Relaxed structures from a DFT study of a regular Al-O bond near the interface of Al2O3 on GaN(0001)

They can include metastable forms and reference structures, such as a clean host or a free molecule. Learned potentials proposed many of the starting structures, and made any amorphous part.

A reaction's end (Al52Ga75H6N75O79), relaxed in r2SCAN:
287
Lattice="11.4785 0 0 -0.4415 11.47 0 -0.3313 -0.3754 23.6772" pbc="T T T"
N 7.871 5.504 0.037
N 0.795 10.101 0.044
N 8.746 2.46 0.104
N 2.528 4.008 0.097
N 10.959 4.793 0.121
N 6.975 8.562 0.146
N 6.546 0.18 0.229
N 0.342 1.693 0.189
N 4.759 6.269 0.156
N 1.692 7.068 0.245
N 3.915 9.377 0.191
N 10.057 7.838 0.282
N 9.159 10.892 0.283
Ga 5.168 1.49 0.68
Ga 2.162 2.196 0.712
Ga 7.365 3.742 0.671
Ga 4.32 4.476 0.747
Ga 2.551 10.633 0.746
Ga 8.306 0.738 0.848
Ga 10.48 3.014 0.76
Ga 1.228 5.251 0.801
Ga 9.585 6.012 0.797
Ga 6.563 6.757 0.763
Ga 3.493 7.579 0.805
Ga 0.352 8.365 0.827
Ga 5.681 9.835 0.822
Ga 10.968 11.346 0.799
Ga 8.695 9.085 0.881
N 5.194 1.444 2.668
N 2.119 2.202 2.678
N 10.51 2.972 2.713
N 7.405 3.729 2.671
N 4.317 4.49 2.708
N 1.235 5.266 2.74
N 9.621 6.018 2.746
N 6.539 6.79 2.722
N 3.447 7.565 2.745
N 2.548 10.627 2.709
N 10.96 11.379 2.74
N 8.295 0.695 2.775
N 0.363 8.335 2.763
N 8.732 9.093 2.804
N 5.659 9.86 2.758
Ga 3.44 0.939 3.345
Ga 5.649 3.217 3.331
Ga 7.848 5.5 3.349
Ga 4.772 6.273 3.345
Ga 6.516 0.188 3.368
Ga 0.36 1.701 3.36
Ga 8.737 2.486 3.368
Ga 2.558 3.977 3.353
Ga 10.949 4.748 3.375
Ga 1.683 7.047 3.382
Ga 10.067 7.805 3.381
Ga 6.963 8.57 3.396
Ga 3.879 9.361 3.36
Ga 0.804 10.117 3.397
Ga 9.186 10.887 3.393
N 6.527 0.178 5.318
N 3.433 0.935 5.306
N 0.357 1.691 5.318
N 8.752 2.464 5.326
N 5.652 3.218 5.293
N 2.551 3.974 5.31
N 10.95 4.737 5.326
N 7.856 5.509 5.299
N 4.77 6.282 5.297
N 1.674 7.037 5.329
N 10.069 7.803 5.331
N 6.97 8.584 5.339
N 3.876 9.359 5.309
N 0.794 10.108 5.341
N 9.193 10.881 5.34
Ga 7.416 3.732 5.944
Ga 4.322 4.494 5.92
Ga 9.62 6.011 5.944
Ga 6.539 6.788 5.935
Ga 3.449 7.566 5.924
Ga -0.08 -0.084 5.987
Ga 8.296 0.676 5.963
Ga 5.195 1.442 5.951
Ga 2.113 2.197 5.979
Ga 10.52 2.957 5.982
Ga 1.233 5.248 5.963
Ga 0.354 8.32 5.967
Ga 8.749 9.091 5.956
Ga 5.639 9.866 5.957
Ga 2.557 10.627 5.971
N -0.068 -0.096 7.945
N 8.3 0.658 7.919
N 5.184 1.439 7.9
N 2.104 2.192 7.945
N 10.533 2.939 7.95
N 7.426 3.727 7.893
N 4.317 4.501 7.865
N 1.225 5.237 7.923
N 9.618 5.997 7.889
N 6.553 6.801 7.878
N 3.453 7.572 7.862
N 0.358 8.309 7.919
N 8.762 9.091 7.904
N 5.633 9.873 7.907
N 2.548 10.627 7.923
Ga 8.747 2.442 8.537
Ga 5.644 3.227 8.493
Ga 2.574 3.975 8.548
Ga 7.854 5.517 8.539
Ga 4.777 6.294 8.471
Ga 1.707 7.032 8.499
Ga 10.059 7.773 8.521
Ga 6.978 8.603 8.497
Ga 3.865 9.348 8.544
Ga 6.518 0.19 8.561
Ga 3.432 0.93 8.595
Ga 0.363 1.657 8.648
Ga 10.923 4.742 8.572
Ga 0.802 10.087 8.588
Ga 9.206 10.872 8.572
N 5.648 3.246 10.414
N 4.789 6.312 10.389
N 1.744 7 10.434
N 6.984 8.641 10.432
N 6.495 0.225 10.518
N 8.753 2.437 10.478
N 2.598 3.982 10.518
N 7.826 5.52 10.5
N 10.045 7.736 10.457
N 3.846 9.352 10.494
N 9.233 10.867 10.531
N 3.404 0.934 10.558
N 10.898 4.74 10.554
N 0.815 10.025 10.557
N 0.36 1.611 10.669
Ga 7.407 3.711 11.03
Ga 4.389 4.551 11.05
Ga 1.238 5.248 11.026
Ga 8.769 9.078 11.03
Ga 10.488 2.924 11.135
Ga 6.512 6.841 11.052
Ga 3.487 7.547 11.098
Ga 0.36 8.202 11.054
Ga 5.633 9.89 11.057
Ga 8.293 0.653 11.173
Ga 5.163 1.521 11.174
Ga 2.132 2.233 11.243
Ga 2.549 10.617 11.216
Ga 9.543 6.013 11.254
Ga -0.498 11.228 11.333
H 0.304 7.616 12.521
H 8.352 0.604 12.709
O 6.536 7.329 12.825
O 4.854 1.979 12.932
O 7.353 3.395 12.868
O 4.806 4.772 12.874
O 1.09 5.182 12.878
O 3.785 7.369 12.921
O 9.019 8.911 12.878
O 5.313 9.884 12.872
O 1.824 2.609 13.079
O 10.386 3.057 13.069
O 9.031 6.126 13.113
O 2.573 10.912 13.111
O -0.218 10.604 13.176
Al 5.655 3.352 13.681
Al 8.068 7.631 13.669
Al 0.449 3.723 13.796
Al 5.216 8.253 13.81
Al 8.745 2.911 13.869
Al 4.185 10.782 13.923
Al 3.962 5.901 14.019
Al 0.831 6.491 14.073
Al 10.338 9.227 14.062
Al 1.636 -0.124 14.358
O 0.329 8.153 14.548
Al 2.766 2.639 14.604
O 8.597 1.35 14.751
O -0.354 5.296 14.83
H 1.012 8.871 14.839
Al 9.267 5.738 14.929
O 2.385 6.193 14.9
O 6.893 8.594 14.861
O 5.457 0.415 15.002
O 4.025 3.887 15
O 4.184 9.326 14.963
O 0.312 0.911 15.075
O 5.057 6.791 15.064
O 9.413 7.625 15.086
O 2.97 1.011 15.24
O 6.549 2.989 15.233
O 8.95 3.997 15.197
O 9.396 10.246 15.239
Al 10.076 0.518 15.375
O 1.239 3.286 15.414
Al 6.944 1.165 15.568
O 7.468 5.9 15.645
O 1.293 10.1 15.581
Al 7.885 9.609 15.956
Al 6.449 7.284 16.134
Al 7.429 4.198 16.311
Al 4.418 0.868 16.476
O 7.213 11.095 16.535
Al 0.565 1.956 16.632
Al -0.223 4.967 16.617
Al 2.334 6.452 16.651
Al 3.986 9.133 16.663
Al 4.36 4.044 16.758
O 10.292 1.326 16.9
O 9.683 5.826 16.939
Al 9.605 7.619 17.026
O 2.509 8.177 16.996
O 7.936 8.271 17.118
Al 1.062 9.298 17.066
O 6.093 1.429 17.184
O 0.719 6.263 17.154
O 3.811 2.442 17.264
O 5.274 8.042 17.346
O 5.935 4.553 17.416
O 10.822 8.912 17.402
O 3.909 10.755 17.432
O -0.17 3.464 17.53
O 3.271 5.246 17.515
O 8.485 3.799 17.779
Al 9.573 2.451 18.038
Al 7.114 0.38 18.065
O 1.483 1.383 18.087
O 1.619 9.923 18.645
Al 9.05 5.352 18.686
O 8.459 1.19 18.766
Al 3.312 2.361 18.959
O 9.713 7.245 18.97
Al 5.066 7.684 19.075
Al 10.266 9.285 19.115
Al 5.897 4.659 19.25
O 5.869 10.792 19.225
Al 1.51 0.045 19.274
O 2.102 3.673 19.343
O 8.67 10.116 19.333
Al 4.038 10.665 19.341
O -0.637 11.007 19.327
Al 0.28 3.454 19.412
Al 2.935 5.31 19.42
O 10.547 2.168 19.544
O 10.683 4.948 19.458
O 4.66 6.028 19.5
O 3.756 8.814 19.471
O 3.384 0.659 19.604
O 1.709 6.641 19.555
Al 9.833 0.478 19.671
O 4.792 3.294 19.683
O 7.55 5.221 19.717
Al 1.958 8.437 19.717
Al -0.172 6.653 19.778
O 6.503 8.1 19.932
Al 7.093 9.702 19.851
O 0.117 8.49 20.07
O 1.557 -0.217 21.181
O 6.726 2.088 21.342
O 0.534 3.621 21.324
O 3.056 5.111 21.327
O 3.958 10.651 21.322
O 9.303 0.62 21.409
O 5.823 4.771 21.529
O 10.787 6.32 21.539
O 2.029 8.691 21.513
O 3.41 2.3 21.583
Al 5.237 2.943 21.574
O 8.963 3.857 21.586
O 7.232 9.771 21.625
Al 3.165 0.483 21.701
Al 7.618 5.139 21.658
O 8.03 6.932 21.725
O 10.028 9.274 21.733
O 4.835 7.661 21.759
Al 0.467 9.628 21.778
Al 8.345 2.131 21.889
Al 2.229 3.638 21.894
Al 10.606 4.529 21.914
Al 6.638 8.079 21.882
Al 4.491 5.906 21.963
Al 3.673 9.029 22.013
Al 9.645 7.53 22.131
Al 8.756 10.478 22.144
H -0.002 1.293 22.845
H 6.249 -0.218 22.885
H 1.352 6.718 22.902
N 3.1 0.52 23.668
N 5.269 2.871 23.655

A reaction's end (Al52Ga75H6N75O79), relaxed in r2SCAN:
287
Lattice="11.4785 0 0 -0.4415 11.47 0 -0.3313 -0.3754 23.6772" pbc="T T T"
N 7.862 5.5 0.041
N 0.792 10.091 0.037
N 8.742 2.46 0.112
N 2.526 4.008 0.083
N 10.955 4.788 0.123
N 6.54 0.176 0.232
N 0.337 1.69 0.191
N 4.748 6.268 0.169
N 6.962 8.557 0.152
N 3.905 9.369 0.191
N 1.685 7.065 0.253
N 10.045 7.835 0.295
N 9.154 10.89 0.286
Ga 5.16 1.486 0.674
Ga 2.158 2.197 0.704
Ga 7.356 3.74 0.675
Ga 2.544 10.63 0.745
Ga 10.476 3.012 0.77
Ga 4.313 4.472 0.754
Ga 1.224 5.246 0.803
Ga 9.578 6.005 0.805
Ga 6.556 6.752 0.773
Ga 3.482 7.576 0.82
Ga 0.343 8.36 0.835
Ga 5.67 9.831 0.828
Ga 10.965 11.34 0.798
Ga 8.301 0.735 0.853
Ga 8.684 9.085 0.888
N 5.187 1.444 2.663
N 2.114 2.204 2.673
N 10.505 2.974 2.721
N 7.398 3.731 2.674
N 4.309 4.492 2.715
N 1.23 5.266 2.744
N 6.532 6.789 2.732
N 2.542 10.625 2.709
N 10.956 11.377 2.74
N 8.29 0.694 2.779
N 9.616 6.017 2.754
N 3.439 7.565 2.756
N 0.357 8.333 2.769
N 8.725 9.093 2.81
N 5.65 9.857 2.763
Ga 3.434 0.939 3.343
Ga 5.643 3.217 3.333
Ga 6.51 0.188 3.368
Ga 0.356 1.699 3.36
Ga 8.73 2.487 3.37
Ga 2.55 3.978 3.361
Ga 10.945 4.751 3.389
Ga 7.843 5.5 3.36
Ga 4.764 6.275 3.359
Ga 1.675 7.046 3.396
Ga 10.062 7.805 3.392
Ga 6.958 8.57 3.406
Ga 3.87 9.36 3.372
Ga 0.798 10.114 3.404
Ga 9.182 10.886 3.399
N 6.522 0.181 5.317
N 3.427 0.935 5.303
N 0.351 1.692 5.318
N 8.745 2.47 5.325
N 5.647 3.223 5.293
N 2.542 3.983 5.319
N 10.947 4.747 5.342
N 7.853 5.515 5.31
N 4.762 6.29 5.312
N 1.667 7.041 5.344
N 10.067 7.807 5.341
N 6.97 8.587 5.347
N 3.869 9.356 5.324
N 0.787 10.105 5.348
N 9.19 10.881 5.346
Ga 5.189 1.446 5.948
Ga 4.318 4.497 5.925
Ga 6.535 6.793 5.948
Ga -0.083 -0.085 5.996
Ga 8.293 0.681 5.96
Ga 2.107 2.2 5.975
Ga 10.513 2.961 5.981
Ga 7.411 3.736 5.951
Ga 1.229 5.259 5.991
Ga 9.615 6.022 5.966
Ga 3.435 7.567 5.954
Ga 0.348 8.32 5.991
Ga 8.75 9.091 5.973
Ga 5.637 9.868 5.959
Ga 2.548 10.629 5.977
N 8.299 0.667 7.911
N 5.179 1.447 7.893
N 2.101 2.199 7.935
N 10.525 2.949 7.942
N 7.421 3.737 7.899
N 4.317 4.507 7.867
N 9.613 6.019 7.915
N 6.549 6.809 7.89
N 3.431 7.572 7.904
N 0.352 8.311 7.945
N 8.77 9.089 7.922
N 5.635 9.877 7.906
N 2.537 10.628 7.926
N -0.067 -0.097 7.952
N 1.223 5.259 7.963
Ga 6.518 0.2 8.549
Ga 8.743 2.449 8.541
Ga 5.642 3.231 8.499
Ga 2.577 3.975 8.545
Ga 4.777 6.295 8.481
Ga 6.983 8.611 8.51
Ga 3.866 9.363 8.543
Ga 3.427 0.931 8.585
Ga 0.356 1.668 8.633
Ga 10.908 4.746 8.579
Ga 7.849 5.524 8.557
Ga 1.681 7.055 8.58
Ga 10.068 7.786 8.585
Ga 0.797 10.082 8.62
Ga 9.199 10.878 8.577
N 5.642 3.25 10.422
N 4.795 6.312 10.4
N 6.994 8.659 10.441
N 6.498 0.244 10.493
N 3.405 0.929 10.539
N 8.746 2.449 10.478
N 2.607 3.974 10.508
N 7.824 5.528 10.519
N 10.068 7.752 10.537
N 3.855 9.376 10.487
N 9.224 10.885 10.523
N 0.355 1.638 10.633
N 10.88 4.743 10.551
N 1.703 7.032 10.571
N 0.81 10.018 10.587
Ga 7.399 3.716 11.05
Ga 1.228 5.214 11.002
Ga 5.643 9.918 11.046
Ga 10.479 2.928 11.141
Ga 4.388 4.551 11.061
Ga 6.522 6.863 11.071
Ga 3.506 7.578 11.073
Ga 8.774 9.109 11.089
Ga 8.286 0.666 11.175
Ga 5.161 1.517 11.157
Ga 2.133 2.216 11.22
Ga 2.544 10.622 11.22
Ga 9.542 6.018 11.28
Ga 0.332 8.236 11.258
Ga -0.506 11.274 11.296
H 8.319 0.611 12.709
O 1.087 5.035 12.83
O 6.623 7.378 12.833
O 4.84 1.91 12.933
O 7.326 3.373 12.875
O 4.789 4.752 12.905
O 3.977 7.454 12.857
O 9.067 8.986 12.921
O 5.365 9.986 12.864
O 1.839 2.471 13.063
O 10.389 3.008 13.079
O 9.043 6.126 13.138
O -0.234 10.719 13.092
O 2.583 10.912 13.106
O 0.133 7.828 13.156
Al 5.613 3.294 13.736
Al 8.171 7.675 13.669
Al 0.493 3.605 13.793
H 2.544 8.414 13.765
Al 5.344 8.368 13.802
Al 8.728 2.907 13.886
Al 4.055 6.031 13.92
Al 0.832 6.384 13.933
Al 4.214 10.896 13.914
H 1.984 8.7 14.141
Al 10.553 9.232 14.065
Al 1.124 11.207 14.315
Al 2.809 2.443 14.57
O 2.44 6.158 14.743
O 8.629 1.339 14.756
O -0.298 5.239 14.822
Al 9.339 5.733 14.919
O 6.977 8.611 14.857
O 5.499 0.494 15.024
O 4.113 3.616 14.998
O 4.325 9.433 14.972
O 0.373 0.848 15.138
O 5.092 6.842 15.068
O 9.631 7.63 15.107
O 6.638 2.988 15.234
O 8.976 4.013 15.193
O 9.424 10.26 15.218
O 2.984 0.797 15.272
O 0.663 9.711 15.268
Al 10.117 0.517 15.372
O 1.332 3.191 15.38
Al 7 1.185 15.6
O 7.535 5.94 15.669
Al 7.949 9.646 15.951
Al 6.504 7.315 16.135
Al 7.459 4.223 16.297
Al 4.467 0.857 16.509
Al 2.431 6.504 16.486
Al 0.602 1.982 16.638
Al -0.149 5.06 16.624
O 7.231 11.098 16.56
Al 4.346 3.981 16.73
Al 4.077 9.17 16.652
O 2.577 8.242 16.803
O 10.307 1.429 16.86
O 0.758 6.494 16.882
Al 0.97 9.132 16.9
O 9.742 5.829 16.968
Al 9.615 7.613 17.022
O 7.965 8.279 17.095
O 6.128 1.449 17.217
O 3.804 2.394 17.296
O 5.921 4.535 17.379
O 3.234 5.237 17.415
O 5.321 8.056 17.351
O 10.766 8.898 17.445
O -0.036 3.554 17.519
O 3.961 10.761 17.458
O 8.497 3.825 17.782
Al 9.552 2.463 18.039
Al 7.131 0.376 18.084
O 1.483 1.391 18.111
O 1.553 9.863 18.485
Al 9.061 5.365 18.701
O 8.478 1.194 18.77
Al 3.315 2.34 18.992
O 9.691 7.227 19.014
Al 5.064 7.682 19.066
Al 10.256 9.301 19.126
Al 1.518 -0.01 19.209
Al 5.893 4.647 19.207
O 2.13 3.686 19.345
O 5.891 10.798 19.253
O -0.641 11.018 19.319
Al 0.304 3.468 19.391
Al 2.919 5.333 19.37
O 4.643 6.016 19.431
O 3.736 8.814 19.422
O 8.668 10.126 19.356
Al 4.075 10.657 19.356
O 10.553 2.198 19.516
O 10.702 4.962 19.466
O 1.665 6.651 19.459
O 3.385 0.615 19.598
Al 9.85 0.501 19.683
O 4.814 3.277 19.682
O 7.534 5.215 19.713
Al 1.934 8.453 19.659
Al -0.202 6.671 19.825
O 6.491 8.098 19.941
Al 7.099 9.694 19.869
O 0.107 8.508 20.088
O 1.573 -0.272 21.141
O 6.729 2.087 21.35
O 0.535 3.623 21.315
O 3.037 5.142 21.304
O 3.967 10.626 21.323
O 9.316 0.63 21.417
O 3.399 2.292 21.549
O 5.803 4.778 21.537
O 2.034 8.656 21.477
Al 5.241 2.945 21.565
O 8.959 3.86 21.585
O 10.783 6.323 21.567
O 7.23 9.764 21.639
Al 3.158 0.463 21.679
Al 7.601 5.136 21.655
O 8.018 6.926 21.73
O 4.824 7.648 21.747
O 10.017 9.266 21.742
Al 0.468 9.598 21.767
Al 8.346 2.135 21.901
Al 2.231 3.649 21.873
Al 10.606 4.522 21.916
Al 6.626 8.073 21.891
Al 4.473 5.901 21.983
Al 3.659 9.009 22.015
Al 9.625 7.529 22.147
Al 8.755 10.48 22.146
H -0.015 1.294 22.846
H 6.246 -0.228 22.888
H 1.35 6.717 22.91
N 3.092 0.515 23.652
N 5.259 2.869 23.651

A reaction's end (Al52Ga75H6N75O79), relaxed in r2SCAN:
287
Lattice="11.4785 0 0 -0.4415 11.47 0 -0.3313 -0.3754 23.6772" pbc="T T T"
N 7.865 5.498 0.043
N 0.793 10.092 0.034
N 8.742 2.454 0.106
N 2.529 3.999 0.094
N 10.956 4.789 0.114
N 6.966 8.554 0.148
N 6.541 0.174 0.228
N 0.337 1.688 0.189
N 4.754 6.265 0.153
N 1.688 7.063 0.245
N 3.906 9.367 0.187
N 10.051 7.831 0.282
N 9.155 10.883 0.289
Ga 5.159 1.483 0.669
Ga 2.159 2.189 0.705
Ga 7.359 3.736 0.668
Ga 4.317 4.473 0.747
Ga 2.544 10.626 0.74
Ga 8.302 0.732 0.846
Ga 10.476 3.013 0.758
Ga 1.224 5.244 0.794
Ga 9.582 6.005 0.796
Ga 6.556 6.751 0.765
Ga 3.488 7.571 0.806
Ga 0.346 8.359 0.824
Ga 5.673 9.829 0.819
Ga 10.967 11.339 0.794
Ga 8.689 9.077 0.881
N 5.189 1.449 2.663
N 2.116 2.208 2.675
N 10.506 2.98 2.715
N 7.4 3.735 2.672
N 4.313 4.498 2.712
N 1.232 5.271 2.74
N 6.534 6.794 2.728
N 3.443 7.568 2.749
N 2.545 10.63 2.708
N 10.958 11.383 2.739
N 8.291 0.699 2.776
N 9.617 6.022 2.75
N 0.36 8.338 2.764
N 8.728 9.095 2.806
N 5.654 9.862 2.758
Ga 3.436 0.944 3.34
Ga 5.644 3.223 3.33
Ga 6.511 0.193 3.362
Ga 0.357 1.707 3.354
Ga 8.732 2.493 3.363
Ga 2.554 3.984 3.353
Ga 10.947 4.756 3.379
Ga 7.845 5.506 3.353
Ga 4.768 6.28 3.353
Ga 1.679 7.052 3.386
Ga 10.065 7.809 3.384
Ga 6.96 8.574 3.399
Ga 3.874 9.364 3.362
Ga 0.8 10.12 3.397
Ga 9.183 10.891 3.39
N 6.522 0.193 5.315
N 3.429 0.952 5.302
N 0.354 1.709 5.315
N 8.747 2.482 5.323
N 5.648 3.236 5.295
N 2.547 3.995 5.315
N 10.949 4.759 5.336
N 7.855 5.527 5.309
N 4.767 6.299 5.31
N 1.672 7.053 5.339
N 10.07 7.817 5.338
N 6.971 8.597 5.344
N 3.874 9.368 5.316
N 0.791 10.119 5.346
N 9.19 10.893 5.341
Ga 5.192 1.46 5.947
Ga 7.413 3.749 5.947
Ga 4.318 4.511 5.928
Ga 6.537 6.804 5.947
Ga 3.443 7.579 5.942
Ga -0.083 -0.066 5.98
Ga 8.293 0.695 5.954
Ga 2.111 2.217 5.974
Ga 10.514 2.976 5.977
Ga 1.232 5.269 5.978
Ga 9.617 6.032 5.958
Ga 0.352 8.333 5.978
Ga 8.751 9.103 5.963
Ga 5.64 9.88 5.954
Ga 2.556 10.644 5.965
N -0.07 -0.064 7.938
N 8.298 0.687 7.909
N 5.182 1.467 7.897
N 2.104 2.227 7.941
N 10.525 2.971 7.942
N 7.422 3.755 7.899
N 4.314 4.529 7.877
N 1.224 5.273 7.949
N 9.616 6.032 7.912
N 6.551 6.827 7.894
N 3.442 7.591 7.893
N 0.357 8.333 7.94
N 8.771 9.107 7.916
N 5.639 9.894 7.905
N 2.551 10.654 7.918
Ga 6.519 0.216 8.549
Ga 8.743 2.469 8.54
Ga 5.642 3.253 8.5
Ga 4.78 6.317 8.491
Ga 1.696 7.063 8.546
Ga 6.985 8.631 8.511
Ga 3.871 9.379 8.539
Ga 3.429 0.961 8.586
Ga 0.359 1.698 8.631
Ga 2.572 4.004 8.563
Ga 10.918 4.766 8.582
Ga 7.852 5.54 8.554
Ga 10.066 7.801 8.56
Ga 0.803 10.123 8.573
Ga 9.2 10.899 8.561
N 5.638 3.278 10.423
N 4.796 6.343 10.418
N 7.003 8.683 10.446
N 6.498 0.258 10.498
N 3.4 0.971 10.549
N 8.745 2.472 10.481
N 2.594 4.023 10.537
N 7.829 5.55 10.518
N 1.717 7.054 10.525
N 10.077 7.769 10.531
N 3.856 9.394 10.487
N 0.815 10.084 10.54
N 9.225 10.906 10.507
N 0.359 1.676 10.636
N 10.892 4.767 10.556
Ga 7.395 3.738 11.054
Ga 4.388 4.578 11.076
Ga 1.221 5.269 11.066
Ga 6.531 6.885 11.073
Ga 3.502 7.598 11.097
Ga 0.362 8.293 11.068
Ga 8.784 9.134 11.082
Ga 5.643 9.935 11.062
Ga 8.289 0.686 11.169
Ga 5.169 1.54 11.159
Ga 2.129 2.264 11.247
Ga 10.477 2.958 11.151
Ga 2.553 10.657 11.194
Ga -0.071 -0.149 11.268
Ga 9.548 6.023 11.278
H 8.341 0.608 12.703
O 6.61 7.401 12.835
O 4.858 1.909 12.929
O 7.312 3.4 12.879
O 4.772 4.766 12.919
O 1.006 5.198 12.896
O 3.834 7.478 12.916
O 9.111 8.984 12.916
O 5.327 9.973 12.879
O 1.824 2.579 13.094
O 10.374 3.054 13.079
O 9.08 6.153 13.134
O 0.455 8.058 13.091
O -0.271 10.798 13.071
O 2.535 10.851 13.096
H 1.184 8.636 13.395
Al 5.595 3.301 13.747
Al 8.168 7.694 13.684
Al 0.452 3.703 13.835
Al 5.29 8.356 13.819
Al 8.71 2.92 13.879
Al 4.163 10.867 13.926
Al 4.028 6.024 13.957
Al 10.494 9.388 14.097
Al 0.857 6.453 14.188
Al 1.543 -0.161 14.3
Al 2.757 2.51 14.633
O 8.591 1.352 14.747
O -0.319 5.193 14.889
Al 9.325 5.733 14.941
O 2.491 6.021 14.86
O 6.947 8.639 14.861
O 5.462 0.462 15.03
O 4.118 3.611 15.02
O 5.112 6.86 15.035
O 4.201 9.395 14.968
O 0.3 0.909 15.105
O 9.565 7.645 15.086
O 2.936 0.827 15.235
O 6.617 2.984 15.244
O 8.957 4.007 15.197
O 0.672 9.811 15.2
O 9.378 10.289 15.228
Al 10.058 0.545 15.384
O 1.281 3.217 15.445
H 0.615 7.496 15.414
Al 6.961 1.182 15.602
O 7.519 5.933 15.67
Al 7.911 9.65 15.974
Al 6.49 7.313 16.132
Al 7.46 4.21 16.317
Al 4.438 0.83 16.515
Al 2.358 6.379 16.599
O 7.217 11.116 16.567
Al 0.549 1.932 16.657
Al -0.204 4.928 16.675
Al 4.013 9.11 16.663
Al 4.386 3.949 16.758
O 2.531 8.137 16.843
Al 0.952 9.068 16.787
O 10.266 1.312 16.924
O 9.725 5.814 16.946
Al 9.579 7.589 17.02
O 7.938 8.274 17.1
O 6.097 1.438 17.22
O 3.787 2.367 17.289
O 0.835 6.08 17.32
O 5.294 8.028 17.347
O 5.953 4.512 17.405
O 10.765 8.851 17.392
O 3.936 10.725 17.441
O 3.333 5.201 17.487
O -0.185 3.419 17.559
O 8.505 3.805 17.792
Al 7.124 0.395 18.098
O 1.477 1.348 18.079
Al 9.58 2.45 18.069
O 1.532 9.829 18.423
Al 9.057 5.348 18.715
O 8.461 1.199 18.809
Al 3.305 2.324 18.989
O 9.696 7.193 18.988
Al 5.058 7.669 19.073
Al 10.274 9.279 19.087
Al 1.516 -0.051 19.172
Al 5.896 4.641 19.233
O 5.89 10.787 19.241
O 2.105 3.652 19.338
O 8.673 10.098 19.326
Al 4.078 10.646 19.347
O -0.642 10.987 19.303
Al 0.289 3.427 19.432
Al 2.931 5.297 19.391
O 3.736 8.815 19.416
O 10.683 4.915 19.497
O 4.662 6.011 19.494
O 3.382 0.596 19.579
O 10.556 2.147 19.573
O 1.732 6.645 19.587
Al 1.933 8.448 19.642
Al 9.845 0.465 19.682
O 4.801 3.269 19.679
O 7.541 5.205 19.724
Al -0.157 6.631 19.776
O 6.492 8.091 19.932
Al 7.104 9.684 19.855
O 0.106 8.482 20.053
O 1.567 -0.277 21.122
O 0.539 3.601 21.336
O 3.062 5.083 21.317
O 3.974 10.625 21.319
O 9.309 0.601 21.42
O 6.722 2.065 21.351
O 3.4 2.267 21.547
O 5.818 4.754 21.538
O 10.796 6.317 21.545
O 2.029 8.682 21.469
Al 5.237 2.93 21.565
O 8.956 3.845 21.59
O 7.239 9.752 21.628
Al 3.153 0.446 21.669
Al 7.61 5.126 21.659
O 8.024 6.919 21.728
O 4.826 7.649 21.747
O 10.029 9.258 21.737
Al 0.465 9.598 21.756
Al 8.345 2.116 21.888
Al 2.234 3.619 21.889
Al 10.605 4.521 21.897
Al 6.631 8.066 21.883
Al 4.484 5.891 21.955
Al 3.658 9.008 22.007
Al 9.641 7.517 22.127
Al 8.76 10.461 22.15
H -0.012 1.292 22.844
H 6.245 -0.226 22.884
H 1.348 6.713 22.901
N 3.09 0.508 23.65
N 5.259 2.864 23.651
